Relaxed point defects in W2Se13Bi3Al3 (P312)

Each is one defect in a periodic cell, named by the atoms that it adds and removes. Nearby atoms may have rearranged, and its site needn't be the most stable one. Unless it was free, the lattice is the bulk crystal's, which may come from another functional.

Al in place of one Se atom (Al19Bi18Se77W12, charge -3), relaxed in r2SCAN+rVV10:
126
Lattice="9.9943 5.7702 0 0 11.5404 0 0 0 26.6217" pbc="T T T"
W 1.691 2.865 0.013
W 4.982 2.891 0.022
W 0.004 5.804 0.017
W 3.339 5.773 0.028
W 6.674 5.773 0.027
W 1.666 8.64 0.027
W 8.299 8.639 0.022
W 5.007 8.66 0.031
W -0.001 11.53 0.029
W 3.315 11.547 0.025
W 6.653 11.542 0.027
W 8.327 14.409 0.027
Se 1.641 0.98 1.687
Se 6.658 3.844 1.665
Se 3.301 3.852 1.687
Se 1.661 6.707 1.689
Se 5.003 6.733 1.681
Se 8.343 6.745 1.692
Se 3.328 9.619 1.669
Se 6.683 9.625 1.692
Se 4.984 12.508 1.677
Se 8.331 12.476 1.689
Se 9.991 15.376 1.68
Al 0.004 3.849 1.762
Se 9.992 9.601 4.145
Se 3.31 5.784 5.032
Se 0.017 7.669 5.042
Se 6.645 7.693 5.045
Se 3.325 13.414 5.049
Se 3.322 9.602 5.109
Se 0.009 11.519 5.055
Se 6.634 11.499 5.069
Se 6.653 15.362 5.086
Bi 1.955 3.819 6.574
Bi 8.987 7.887 6.648
Bi 8.993 11.294 6.626
Bi 5.534 5.756 6.744
Bi 2.197 7.653 6.742
Bi 8.886 15.358 6.747
Bi 5.562 9.585 6.756
Bi 2.196 11.538 6.752
Bi 5.54 13.439 6.77
Se 1.11 1.937 8.899
Se 4.409 3.864 8.851
Se 1.1 5.777 8.892
Se 7.773 5.781 8.858
Se 4.439 7.699 8.885
Se 1.115 9.629 8.883
Se 7.77 9.627 8.903
Se 4.442 11.545 8.891
Se 7.777 13.467 8.872
Al 6.666 3.849 10.416
Al 3.33 1.935 10.484
Al 3.335 5.762 10.478
Al 9.982 5.763 10.478
Al 6.658 7.68 10.482
Al 3.329 9.622 10.51
Al 9.991 9.616 10.481
Al 6.66 11.554 10.493
Al 9.982 13.46 10.481
Se 2.217 3.852 11.678
Se 5.552 5.765 11.666
Se 2.22 7.694 11.67
Se 8.881 7.691 11.669
Se 5.551 9.617 11.678
Se 2.217 11.547 11.676
Se 8.88 11.54 11.681
Se 5.548 13.478 11.664
Se 8.883 15.387 11.667
Se 1.109 1.918 14.948
Se 4.442 3.841 14.948
Se 1.111 5.764 14.949
Se 7.771 5.766 14.948
Se 4.44 7.688 14.943
Se 1.108 9.611 14.944
Se 7.777 9.611 14.945
Se 4.444 11.536 14.945
Se 7.774 13.458 14.948
Al 0.001 3.844 16.117
Al 3.333 5.768 16.109
Al 0.002 7.69 16.11
Al 6.661 7.694 16.108
Al 3.331 9.614 16.107
Al 0 11.536 16.109
Al 6.666 11.535 16.108
Al 3.333 13.459 16.108
Al 6.664 15.384 16.111
Se 2.215 3.843 17.759
Se 5.548 5.764 17.758
Se 2.218 7.69 17.758
Se 8.885 7.692 17.76
Se 5.553 9.611 17.755
Se 2.222 11.532 17.757
Se 8.884 11.533 17.759
Se 5.553 13.462 17.758
Se 8.878 15.384 17.758
Bi 1.123 1.951 19.89
Bi 4.447 3.871 19.881
Bi 1.119 5.797 19.888
Bi 7.78 5.798 19.879
Bi 4.452 7.718 19.883
Bi 1.114 9.64 19.882
Bi 7.781 9.643 19.891
Bi 4.45 11.57 19.88
Bi 7.786 13.487 19.884
Se 0.003 0.025 21.585
Se 3.344 1.949 21.595
Se 0.01 3.874 21.589
Se 6.671 3.872 21.567
Se 3.343 5.797 21.588
Se 0.008 7.719 21.595
Se 6.671 7.718 21.595
Se 3.337 9.646 21.57
Se 6.669 11.572 21.59
Se 3.338 3.864 24.98
Se 1.688 6.732 24.98
Se 5.004 6.737 25.001
Se 8.338 6.713 24.984
Se 3.331 9.615 25.018
Se 6.647 9.632 24.985
Se 1.654 12.48 24.98
Se 4.984 12.505 24.997
Se 8.304 12.503 24.983
Se 6.661 15.384 25.015
Se 9.991 15.375 25
Se 9.989 9.617 25.055

Al in place of one Se atom (Al19Bi18Se77W12, charge +2, atomic moments summing to 0.6 μB), loosely relaxed in r2SCAN+rVV10:
126
Lattice="9.9943 5.7702 0 0 11.5404 0 0 0 26.6217" pbc="T T T"
Se 1.661 0.965 1.636
Se 0.001 3.849 1.604
Se 3.329 3.85 1.634
Se 6.661 3.854 1.617
Se 1.663 6.734 1.635
Se 4.991 6.732 1.634
Se 8.326 6.736 1.634
Se 3.33 9.62 1.626
Se 6.662 9.621 1.637
Se 4.996 12.506 1.637
Se 8.325 12.503 1.636
Se 9.992 15.392 1.637
Se 9.825 9.676 4.926
Se 3.184 5.68 5.023
Se 6.544 7.624 4.986
Se 3.265 13.391 5.039
Se 9.906 17.211 5.018
Se 6.561 11.488 5.093
Se 9.901 13.383 5.07
Se 6.603 15.194 5.069
Se 3.237 9.557 5.156
Bi 5.447 5.676 6.538
Bi 1.956 3.645 6.718
Bi 8.978 7.694 6.698
Bi 5.509 9.496 6.738
Bi 2.125 7.574 6.758
Bi 2.097 11.522 6.787
Bi 8.782 11.474 6.785
Bi 5.423 13.376 6.806
Bi 8.821 15.323 6.759
Se 7.686 5.772 8.824
Se 4.431 7.558 8.806
Se 4.347 3.805 8.921
Se 1.055 5.683 8.932
Se 7.768 9.54 8.948
Se 7.694 13.451 8.915
Se 1.096 9.623 8.996
Se 4.326 11.443 9.057
Se 1.201 1.67 9.351
Al 3.474 9.309 10.213
Al 9.611 5.755 10.335
Al 3.275 5.722 10.545
Al 6.634 11.478 10.54
Al 9.965 13.429 10.519
Al 6.6 15.345 10.52
Al 3.377 2.086 10.554
Al 6.653 7.689 10.582
Al 9.958 9.561 10.628
Se 5.52 5.75 11.672
Se 2.22 7.723 11.674
Se 5.477 9.572 11.706
Se 8.845 11.536 11.725
Se 8.861 15.378 11.709
Se 2.188 3.899 11.838
Se 8.806 7.643 11.799
Se 5.543 13.419 11.766
Al 2.446 11.816 13.138
Se 1.233 1.874 14.932
Se 4.492 3.876 14.912
Se 1.157 5.82 14.888
Se 7.825 5.806 14.901
Se 4.5 7.73 14.896
Se 1.215 9.737 14.895
Se 7.831 9.664 14.87
Se 4.407 11.589 14.95
Se 7.833 13.504 14.886
Al 6.718 3.894 16.049
Al 3.391 5.818 16.042
Al 6.724 7.742 16.039
Al 0.007 3.977 16.117
Al 0.036 7.707 16.088
Al 6.833 11.586 16.122
Al 0.003 0.017 16.16
Al 3.426 2.024 16.22
Al 3.399 9.596 16.17
Se 2.25 3.873 17.677
Se 5.616 5.792 17.726
Se 2.268 7.738 17.672
Se 8.975 7.744 17.653
Se 5.616 9.668 17.662
Se 8.948 11.579 17.701
Se 5.627 13.473 17.684
Se 8.971 15.404 17.673
Se 2.287 11.567 17.791
Bi 4.518 3.924 19.809
Bi 7.859 5.852 19.806
Bi 4.526 7.77 19.808
Bi 1.196 1.989 19.853
Bi 1.19 5.859 19.904
Bi 1.189 9.698 19.861
Bi 7.85 9.7 19.884
Bi 4.518 11.619 19.854
Bi 7.863 13.536 19.906
Se 0.065 0.07 21.544
Se 3.415 1.998 21.544
Se 0.076 3.927 21.542
Se 6.731 3.944 21.502
Se 3.43 5.842 21.525
Se 6.735 7.745 21.52
Se 3.421 9.677 21.522
Se 0.073 7.754 21.59
Se 6.752 11.61 21.57
Se 1.664 0.961 24.944
Se 3.331 3.852 24.942
Se 1.666 6.736 24.944
Se 4.993 6.738 24.944
Se 8.328 6.733 24.943
Se 6.657 9.622 24.945
Se 4.995 12.504 24.947
Se 8.324 12.507 24.946
Se 9.992 15.392 24.948
Se 6.661 3.849 24.962
Se 3.329 9.62 24.966
Se 9.991 9.619 24.961
W 1.673 2.883 26.596
W 4.991 2.886 26.601
W 3.33 5.772 26.599
W 6.66 5.78 26.598
W 9.993 5.774 26.601
W 1.66 8.656 26.603
W 5 8.655 26.604
W 8.32 8.654 26.598
W 3.329 11.548 26.604
W 6.662 11.543 26.602
W 9.993 11.551 26.597
W 8.332 14.426 26.603

Al in place of one Se atom (Al19Bi18Se77W12, charge -2, atomic moments summing to 0.8 μB), loosely relaxed in r2SCAN+rVV10:
126
Lattice="9.9943 5.7702 0 0 11.5404 0 0 0 26.6217" pbc="T T T"
W 1.638 2.865 0.006
W 4.975 2.887 0.038
W 0.031 5.81 0.006
W 3.32 5.785 0.034
W 6.673 5.769 0.038
W 9.982 5.769 0.029
W 1.673 8.649 0.035
W 8.35 8.595 0.012
W 5.018 8.658 0.044
W 6.674 11.542 0.041
W 3.318 11.551 0.042
W 8.328 14.413 0.035
Se 1.625 0.987 1.692
Se 3.272 3.853 1.683
Se 1.665 6.722 1.702
Se 5 6.728 1.691
Se 8.347 6.729 1.707
Se 0 9.614 1.684
Se 3.337 9.621 1.68
Se 6.721 9.608 1.686
Se 4.995 12.503 1.692
Se 8.353 12.478 1.693
Se 6.655 15.38 1.676
Al 9.955 9.685 1.813
Se 9.98 9.611 4.172
Se 3.299 5.771 5.036
Se 0.015 7.669 5.04
Se 6.651 7.696 5.053
Se 3.32 9.599 5.103
Se 0.007 11.529 5.067
Se 6.632 11.5 5.069
Se 3.309 13.425 5.055
Se 6.649 15.357 5.088
Bi 1.974 3.815 6.617
Bi 8.989 11.306 6.62
Bi 5.528 5.761 6.742
Bi 2.199 7.656 6.745
Bi 8.977 7.858 6.69
Bi 5.554 9.587 6.759
Bi 2.2 11.529 6.759
Bi 5.533 13.434 6.773
Bi 8.889 15.358 6.751
Se 4.41 3.86 8.842
Se 7.768 5.773 8.847
Se 7.781 13.45 8.849
Se 1.107 1.927 8.89
Se 1.095 5.769 8.875
Se 4.435 7.698 8.873
Se 1.115 9.625 8.87
Se 7.769 9.622 8.888
Se 4.44 11.542 8.883
Al 6.663 3.846 10.418
Al 3.335 1.929 10.485
Al 3.336 5.762 10.476
Al 6.654 7.677 10.48
Al 3.328 9.618 10.507
Al 9.987 9.611 10.475
Al 6.656 11.55 10.49
Al 9.982 13.458 10.478
Al 9.982 17.297 10.477
Se 2.216 3.849 11.663
Se 5.55 5.762 11.659
Se 2.217 7.691 11.662
Se 8.878 7.686 11.657
Se 5.551 9.615 11.67
Se 2.216 11.543 11.669
Se 8.879 11.538 11.667
Se 5.552 13.477 11.657
Se 8.878 15.381 11.656
Se 4.441 7.69 14.948
Se 1.108 9.613 14.949
Se 4.442 11.539 14.949
Se 7.773 13.459 14.95
Se 1.109 1.921 14.951
Se 4.44 3.843 14.95
Se 1.11 5.767 14.952
Se 7.772 5.768 14.952
Se 7.774 9.613 14.95
Al 0 -0.001 16.11
Al 0.001 3.846 16.115
Al 3.333 5.77 16.109
Al 0.001 7.693 16.11
Al 6.661 7.695 16.11
Al 3.331 9.617 16.11
Al 6.664 11.539 16.109
Al 3.332 13.463 16.11
Al 6.663 15.385 16.11
Se 2.216 3.844 17.761
Se 5.55 5.765 17.76
Se 2.222 7.693 17.76
Se 8.887 7.695 17.761
Se 5.55 9.615 17.758
Se 2.221 11.535 17.76
Se 8.885 11.534 17.761
Se 5.555 13.464 17.76
Se 8.879 15.386 17.759
Bi 1.124 1.948 19.875
Bi 4.447 3.872 19.872
Bi 1.12 5.799 19.875
Bi 7.784 5.803 19.871
Bi 4.457 7.719 19.872
Bi 1.116 9.644 19.872
Bi 7.78 9.644 19.877
Bi 4.452 11.571 19.871
Bi 7.786 13.486 19.874
Se 0.008 0.028 21.576
Se 3.344 1.949 21.581
Se 0.01 3.872 21.564
Se 6.673 3.875 21.557
Se 3.343 5.8 21.577
Se 0.011 7.722 21.583
Se 6.674 7.721 21.584
Se 3.34 9.645 21.557
Se 6.671 11.569 21.579
Se 3.322 3.856 24.993
Se 5.004 6.737 25.014
Se 8.327 6.696 24.972
Se 1.699 6.75 24.974
Se 0 9.606 25.005
Se 3.345 9.622 25.028
Se 6.669 9.622 25.002
Se 9.986 9.626 25.023
Se 1.66 12.485 24.981
Se 4.993 12.501 25.015
Se 8.31 12.507 24.989
Se 6.653 15.379 25.024

Al in place of one W atom (Al19Bi18Se78W11, charge -1, atomic moments summing to 1.7 μB), relaxed in r2SCAN+rVV10:
126
Lattice="9.9943 5.7702 0 0 11.5404 0 0 0 26.6217" pbc="T T T"
Al 1.645 2.864 0.001
W 3.434 5.84 -0.001
W 6.68 5.785 0
W 1.662 8.635 0
W 8.238 8.63 0
W 5.013 8.66 0
W 3.337 11.438 0.001
W 6.665 11.546 0
W 9.881 11.61 0
W 8.355 14.403 0
W 5.099 14.456 -0.001
W 9.941 17.238 0.001
Se 3.382 3.882 1.615
Se 1.665 6.689 1.627
Se 9.963 9.632 1.602
Se 1.658 12.461 1.619
Se 4.973 12.507 1.633
Se 8.336 6.729 1.662
Se 5.043 6.756 1.683
Se 0.007 9.582 1.675
Se 3.331 9.567 1.659
Se 6.641 9.633 1.672
Se 8.283 12.521 1.696
Se 6.71 15.404 1.654
Se 3.318 5.745 5.047
Se 3.321 13.433 5.046
Se 9.987 13.436 5.049
Se 9.984 17.282 5.048
Se 6.652 7.666 5.053
Se 3.323 9.591 5.085
Se 9.981 9.59 5.051
Se 6.644 11.515 5.061
Se 6.649 15.362 5.083
Bi 2.208 3.816 6.741
Bi 8.876 7.667 6.747
Bi 8.874 11.513 6.749
Bi 5.533 5.748 6.761
Bi 2.208 7.659 6.759
Bi 5.548 9.585 6.767
Bi 2.205 11.52 6.758
Bi 5.533 13.437 6.764
Bi 8.88 15.359 6.758
Se 1.109 1.931 8.876
Se 4.442 3.853 8.876
Se 1.109 5.768 8.875
Se 7.77 5.77 8.871
Se 4.437 7.701 8.877
Se 1.111 9.621 8.878
Se 7.777 9.621 8.876
Se 4.439 11.539 8.875
Se 7.772 13.467 8.873
Al 3.328 1.924 10.512
Al 0.001 3.846 10.509
Al 6.66 3.847 10.505
Al 3.328 5.768 10.513
Al 6.663 7.694 10.512
Al 3.33 9.616 10.513
Al 0 11.537 10.51
Al 6.665 11.54 10.511
Al 9.992 13.462 10.51
Se 2.221 3.848 11.681
Se 5.552 5.774 11.676
Se 2.22 7.695 11.678
Se 8.885 7.694 11.675
Se 5.554 9.62 11.678
Se 2.221 11.543 11.678
Se 8.885 11.542 11.678
Se 5.552 13.465 11.674
Se 8.881 15.388 11.675
Se 1.109 1.922 14.943
Se 4.441 3.846 14.944
Se 1.111 5.77 14.946
Se 7.772 5.771 14.944
Se 4.439 7.695 14.946
Se 1.107 9.616 14.945
Se 7.773 9.616 14.946
Se 7.772 13.462 14.944
Se 4.44 11.54 14.95
Al 3.328 1.928 16.111
Al 0.001 3.848 16.113
Al 6.663 3.849 16.11
Al 3.333 5.773 16.112
Al 9.993 5.774 16.109
Al -0.001 7.694 16.11
Al 6.661 7.696 16.112
Al 3.328 9.619 16.117
Al 6.664 11.541 16.112
Se 2.216 3.843 17.745
Se 5.553 5.766 17.744
Se 8.887 7.694 17.747
Se 2.217 11.535 17.748
Se 8.886 11.535 17.747
Se 5.556 13.467 17.749
Se 8.877 15.387 17.744
Se 2.221 7.694 17.75
Se 5.551 9.615 17.75
Bi 1.122 1.955 19.88
Bi 4.443 3.875 19.865
Bi 1.122 5.796 19.877
Bi 7.788 5.802 19.861
Bi 4.454 7.715 19.861
Bi 1.112 9.647 19.861
Bi 7.785 9.645 19.87
Bi 4.448 11.578 19.856
Bi 7.79 13.489 19.858
Se 6.671 3.872 21.538
Se 3.34 9.647 21.536
Se 0.008 0.028 21.572
Se 3.345 1.953 21.576
Se 0.007 3.877 21.57
Se 3.344 5.799 21.575
Se 0.012 7.721 21.573
Se 6.674 7.72 21.568
Se 6.667 11.572 21.56
Se 5.043 6.756 24.938
Se 0.008 9.583 24.947
Se 8.283 12.522 24.925
Se 3.382 3.882 25.005
Se 1.664 6.689 24.994
Se 8.336 6.729 24.96
Se 3.331 9.567 24.962
Se 6.641 9.633 24.95
Se 9.964 9.63 25.02
Se 1.657 12.462 25.005
Se 4.973 12.506 24.989
Se 6.71 15.404 24.967

Al in place of one W atom (Al19Bi18Se78W11, charge -2, atomic moments summing to 0.8 μB), relaxed in r2SCAN+rVV10:
126
Lattice="9.9943 5.7702 0 0 11.5404 0 0 0 26.6217" pbc="T T T"
Al 1.666 2.874 -0.003
W 6.681 5.777 0.001
W 3.38 5.856 0
W 1.667 8.632 0
W 5.028 8.648 0
W 8.236 8.645 0
W 3.341 11.42 0.001
W 6.663 11.537 0
W 9.955 11.622 0.001
W 8.347 14.401 0
W 5.102 14.472 0
W 9.943 17.221 0
Se 3.375 3.876 1.609
Se 9.985 9.62 1.59
Se 1.66 12.446 1.611
Se 4.973 12.513 1.625
Se 1.666 6.718 1.653
Se 5.031 6.743 1.675
Se 8.34 6.734 1.653
Se 0.004 9.577 1.675
Se 3.342 9.557 1.656
Se 6.643 9.633 1.677
Se 8.302 12.508 1.676
Se 6.715 15.404 1.656
Se 3.313 5.737 4.981
Se 6.647 7.66 4.985
Se 3.319 9.585 5.021
Se 9.976 9.586 4.955
Se 6.639 11.509 4.996
Se 3.319 13.423 4.977
Se 9.981 13.429 4.982
Se 6.639 15.353 5.02
Se 9.984 17.273 4.975
Bi 2.197 3.805 6.66
Bi 5.529 5.742 6.694
Bi 2.203 7.651 6.692
Bi 8.876 7.664 6.662
Bi 5.546 9.58 6.7
Bi 2.203 11.514 6.688
Bi 8.871 11.499 6.671
Bi 5.526 13.426 6.702
Bi 8.875 15.353 6.686
Se 1.105 1.925 8.825
Se 4.438 3.848 8.817
Se 1.108 5.76 8.823
Se 7.765 5.767 8.812
Se 4.43 7.696 8.824
Se 1.106 9.614 8.822
Se 7.772 9.612 8.819
Se 4.433 11.531 8.817
Se 7.772 13.455 8.809
Al 6.652 3.842 10.44
Al 9.992 9.604 10.447
Al 6.661 11.528 10.447
Al 3.32 13.454 10.45
Al 9.987 13.453 10.447
Al 9.99 17.3 10.448
Al 3.321 5.761 10.454
Al 6.659 7.685 10.451
Al 3.325 9.605 10.456
Se 2.218 3.839 11.629
Se 5.546 5.766 11.623
Se 2.212 7.687 11.628
Se 8.879 7.684 11.623
Se 5.549 9.611 11.625
Se 2.216 11.533 11.627
Se 8.881 11.532 11.622
Se 5.549 13.456 11.614
Se 8.873 15.38 11.618
Se 1.113 1.931 14.992
Se 4.445 3.857 14.996
Se 1.113 5.781 15
Se 7.772 5.782 14.993
Se 4.44 7.708 15.003
Se 1.107 9.626 15.001
Se 7.776 9.625 15.001
Se 4.444 11.549 15.009
Se 7.774 13.471 14.997
Al 3.33 1.94 16.171
Al 0.007 3.856 16.174
Al 6.667 3.861 16.167
Al 3.335 5.782 16.173
Al 9.993 5.787 16.169
Al 0.001 7.703 16.173
Al 6.665 7.706 16.175
Al 3.326 9.631 16.183
Al 6.67 11.55 16.175
Se 2.216 3.85 17.796
Se 5.553 5.776 17.799
Se 2.219 7.701 17.811
Se 8.892 7.7 17.797
Se 5.559 9.622 17.814
Se 2.217 11.544 17.805
Se 8.887 11.545 17.805
Se 5.557 13.477 17.805
Se 8.874 15.397 17.799
Bi 4.444 3.883 19.933
Bi 7.79 5.812 19.929
Bi 4.454 7.723 19.937
Bi 1.11 9.657 19.926
Bi 4.449 11.589 19.92
Bi 7.793 13.498 19.921
Bi 1.12 1.972 19.962
Bi 1.12 5.8 19.961
Bi 7.793 9.655 19.952
Se 0.008 0.038 21.639
Se 3.349 1.962 21.644
Se 6.672 3.881 21.6
Se 3.347 5.803 21.647
Se 0.011 7.732 21.637
Se 6.676 7.727 21.639
Se 3.337 9.661 21.6
Se 6.668 11.584 21.624
Se 0.008 3.886 21.669
Se 5.031 6.743 24.947
Se 0.004 9.577 24.948
Se 6.642 9.633 24.945
Se 8.302 12.507 24.946
Se 3.374 3.875 25.012
Se 1.666 6.718 24.969
Se 8.339 6.734 24.969
Se 3.342 9.556 24.966
Se 9.984 9.62 25.03
Se 1.66 12.444 25.011
Se 4.972 12.513 24.997
Se 6.715 15.404 24.966

Bi in place of one Se atom (Al18Bi19Se77W12, charge -1), relaxed in r2SCAN+rVV10:
126
Lattice="9.9943 5.7702 0 0 11.5404 0 0 0 26.6217" pbc="T T T"
Se 1.672 0.965 1.638
Se -0.001 3.85 1.633
Se 6.662 3.845 1.633
Se 8.323 6.736 1.638
Se -0.001 9.609 1.637
Se 3.333 9.618 1.632
Se 8.326 12.501 1.65
Se 3.331 3.85 1.651
Se 1.668 6.732 1.651
Se 4.995 6.731 1.651
Se 6.663 9.62 1.651
Se 4.999 12.501 1.651
Bi 9.981 17.288 4.67
Se 3.319 5.746 5.103
Se 0.001 7.611 5.079
Se 6.607 7.688 5.075
Se 3.372 9.565 5.12
Se 9.986 9.648 5.134
Se 6.652 11.521 5.138
Se 3.358 13.472 5.092
Se 6.594 15.332 5.128
Bi 8.884 7.625 6.713
Bi 2.162 11.519 6.713
Bi 8.903 15.39 6.705
Bi 2.212 3.813 6.807
Bi 5.546 5.753 6.798
Bi 2.205 7.672 6.797
Bi 5.556 9.585 6.836
Bi 8.867 11.529 6.859
Bi 5.533 13.43 6.864
Se 1.113 1.942 8.911
Se 4.445 3.867 8.913
Se 1.118 5.782 8.912
Se 7.772 5.773 8.905
Se 4.437 7.698 8.907
Se 1.114 9.626 8.904
Se 7.761 9.674 8.972
Se 4.489 11.536 8.969
Se 7.741 13.438 8.971
Al 0 0.004 10.521
Al 3.334 5.78 10.548
Al 6.674 7.711 10.532
Al 3.342 9.639 10.533
Al 9.979 9.625 10.533
Al 6.666 11.552 10.544
Al 3.335 13.458 10.535
Al 9.983 13.473 10.535
Al 6.671 15.383 10.535
Se 2.22 3.855 11.697
Se 5.561 5.782 11.699
Se 2.223 7.711 11.697
Se 8.891 7.693 11.71
Se 5.549 9.608 11.736
Se 2.212 11.55 11.712
Se 8.908 11.554 11.742
Se 5.538 13.492 11.74
Se 8.89 15.403 11.713
Se 1.108 1.918 14.926
Se 4.438 3.843 14.929
Se 1.111 5.765 14.93
Se 7.771 5.765 14.928
Se 4.438 7.687 14.927
Se 1.108 9.611 14.927
Se 7.771 9.611 14.926
Se 4.439 11.535 14.927
Se 7.771 13.46 14.926
Al 3.329 1.921 16.077
Al 3.33 5.767 16.081
Al 6.66 7.691 16.076
Al 3.33 9.613 16.081
Al 9.993 9.614 16.081
Al -0.001 11.537 16.078
Al 6.662 11.537 16.076
Al 9.992 13.461 16.077
Al 6.661 15.384 16.081
Se 2.215 3.841 17.737
Se 5.553 5.76 17.737
Se 2.222 7.693 17.738
Se 8.886 7.691 17.736
Se 5.547 9.612 17.734
Se 2.22 11.531 17.735
Se 8.883 11.53 17.735
Se 5.555 13.461 17.736
Se 8.878 15.381 17.735
Bi 1.123 1.942 19.832
Bi 4.445 3.867 19.83
Bi 1.12 5.797 19.83
Bi 7.784 5.798 19.83
Bi 4.456 7.712 19.83
Bi 1.112 9.638 19.832
Bi 7.776 9.638 19.83
Bi 4.453 11.568 19.83
Bi 7.786 13.482 19.831
Se 0.007 0.024 21.539
Se 3.342 1.945 21.542
Se 0.008 3.87 21.51
Se 6.672 3.869 21.51
Se 3.339 5.794 21.536
Se 0.009 7.715 21.542
Se 6.673 7.715 21.542
Se 3.341 9.64 21.51
Se 6.671 11.563 21.537
Se 1.665 0.963 24.953
Se 0 3.85 24.971
Se 3.332 3.849 24.954
Se 6.66 3.846 24.97
Se 1.667 6.73 24.953
Se 4.995 6.732 24.954
Se 8.328 6.732 24.953
Se 0 9.618 24.953
Se 3.334 9.616 24.97
Se 6.662 9.62 24.954
Se 4.999 12.502 24.953
Se 8.327 12.5 24.953
W 0.001 0 26.61
W 1.671 2.887 26.609
W 4.991 2.882 26.613
W 0 5.778 26.613
W 3.332 5.77 26.612
W 6.659 5.773 26.609
W 1.666 8.651 26.608
W 5.004 8.652 26.613
W 8.324 8.658 26.609
W 3.336 11.544 26.608
W 6.664 11.54 26.612
W 8.33 14.42 26.608

Bi in place of one W atom (Al18Bi19Se78W11, charge -1), relaxed in r2SCAN+rVV10:
126
Lattice="9.9943 5.7702 0 0 11.5404 0 0 0 26.6217" pbc="T T T"
W 5.057 2.918 -0.001
W 1.804 2.954 -0.002
W 0.002 5.703 -0.001
W 3.331 5.761 -0.002
W 6.529 5.854 -0.001
W 1.673 8.505 -0.001
W 4.942 8.688 -0.001
W 8.189 8.732 -0.001
W 6.669 11.55 0
W 3.465 11.61 -0.001
W 8.339 14.273 -0.001
Se 0.003 3.773 1.611
Se 3.28 9.647 1.616
Se 6.73 15.425 1.611
Se 3.421 3.886 1.682
Se 1.66 6.632 1.679
Se 4.901 6.781 1.677
Se 8.103 6.864 1.699
Se 0.004 9.351 1.706
Se 6.572 9.678 1.677
Se 8.338 12.404 1.683
Se 1.897 12.631 1.705
Se 5.078 12.56 1.68
Se 3.322 5.748 5.064
Se 6.653 7.672 5.054
Se 3.326 9.592 5.083
Se 9.987 9.602 5.081
Se 6.655 11.522 5.067
Se 3.33 13.442 5.056
Se 9.988 13.437 5.055
Se 6.653 15.365 5.079
Se 9.983 17.288 5.057
Bi 2.219 3.821 6.763
Bi 5.543 5.751 6.762
Bi 2.207 7.665 6.764
Bi 8.873 7.672 6.76
Bi 5.551 9.591 6.765
Bi 2.211 11.523 6.762
Bi 8.877 11.526 6.766
Bi 5.541 13.443 6.765
Bi 8.879 15.359 6.76
Se 1.109 1.933 8.88
Se 4.447 3.858 8.882
Se 1.112 5.772 8.882
Se 7.776 5.774 8.877
Se 4.442 7.706 8.882
Se 1.116 9.628 8.879
Se 7.778 9.627 8.886
Se 4.444 11.546 8.885
Se 7.774 13.474 8.887
Al 0.003 0.004 10.516
Al 3.334 1.927 10.519
Al 0.001 3.852 10.515
Al 6.665 3.85 10.513
Al 3.333 5.773 10.517
Al 6.665 7.701 10.518
Al 3.335 9.623 10.514
Al 6.666 11.544 10.52
Al 9.993 13.465 10.517
Se 2.224 3.852 11.683
Se 5.556 5.778 11.681
Se 2.223 7.7 11.679
Se 8.887 7.7 11.681
Se 5.555 9.624 11.687
Se 2.224 11.548 11.684
Se 8.887 11.546 11.688
Se 5.555 13.471 11.685
Se 8.888 15.395 11.682
Se 1.107 1.916 14.939
Se 4.441 3.84 14.935
Se 1.107 5.763 14.938
Se 7.772 5.764 14.94
Se 4.439 7.688 14.934
Se 1.107 9.611 14.939
Se 7.77 9.609 14.94
Se 4.439 11.535 14.942
Se 7.772 13.458 14.939
Al 3.33 1.923 16.103
Al 3.331 5.766 16.102
Al -0.001 7.689 16.103
Al 6.658 7.688 16.104
Al 3.33 9.611 16.107
Al 9.993 9.612 16.108
Al 6.662 11.537 16.105
Al 6.66 15.383 16.107
Al 9.993 17.306 16.106
Se 2.216 3.839 17.734
Se 5.551 5.76 17.735
Se 2.221 7.687 17.735
Se 8.886 7.687 17.744
Se 5.545 9.609 17.739
Se 2.218 11.528 17.743
Se 8.881 11.528 17.739
Se 5.555 13.458 17.739
Se 8.879 15.382 17.742
Bi 1.122 1.944 19.86
Bi 4.447 3.866 19.854
Bi 1.116 5.798 19.856
Bi 7.781 5.795 19.861
Bi 4.457 7.712 19.855
Bi 1.113 9.637 19.859
Bi 7.778 9.638 19.858
Bi 4.453 11.568 19.857
Bi 7.788 13.485 19.858
Se 0.008 3.872 21.541
Se 6.667 3.866 21.54
Se 3.342 9.636 21.538
Se 0.007 0.022 21.563
Se 3.344 1.948 21.564
Se 3.338 5.79 21.553
Se 0.011 7.711 21.566
Se 6.668 7.717 21.566
Se 6.673 11.564 21.556
Se 3.422 3.887 24.937
Se 1.66 6.632 24.941
Se 4.901 6.782 24.942
Se 8.102 6.864 24.919
Se 0.005 9.351 24.912
Se 6.572 9.679 24.943
Se 8.338 12.404 24.938
Se 1.897 12.632 24.913
Se 5.078 12.559 24.941
Se 0.002 3.773 25.008
Se 3.28 9.647 25.004
Se 6.73 15.424 25.008
Bi 0.005 11.535 26.618
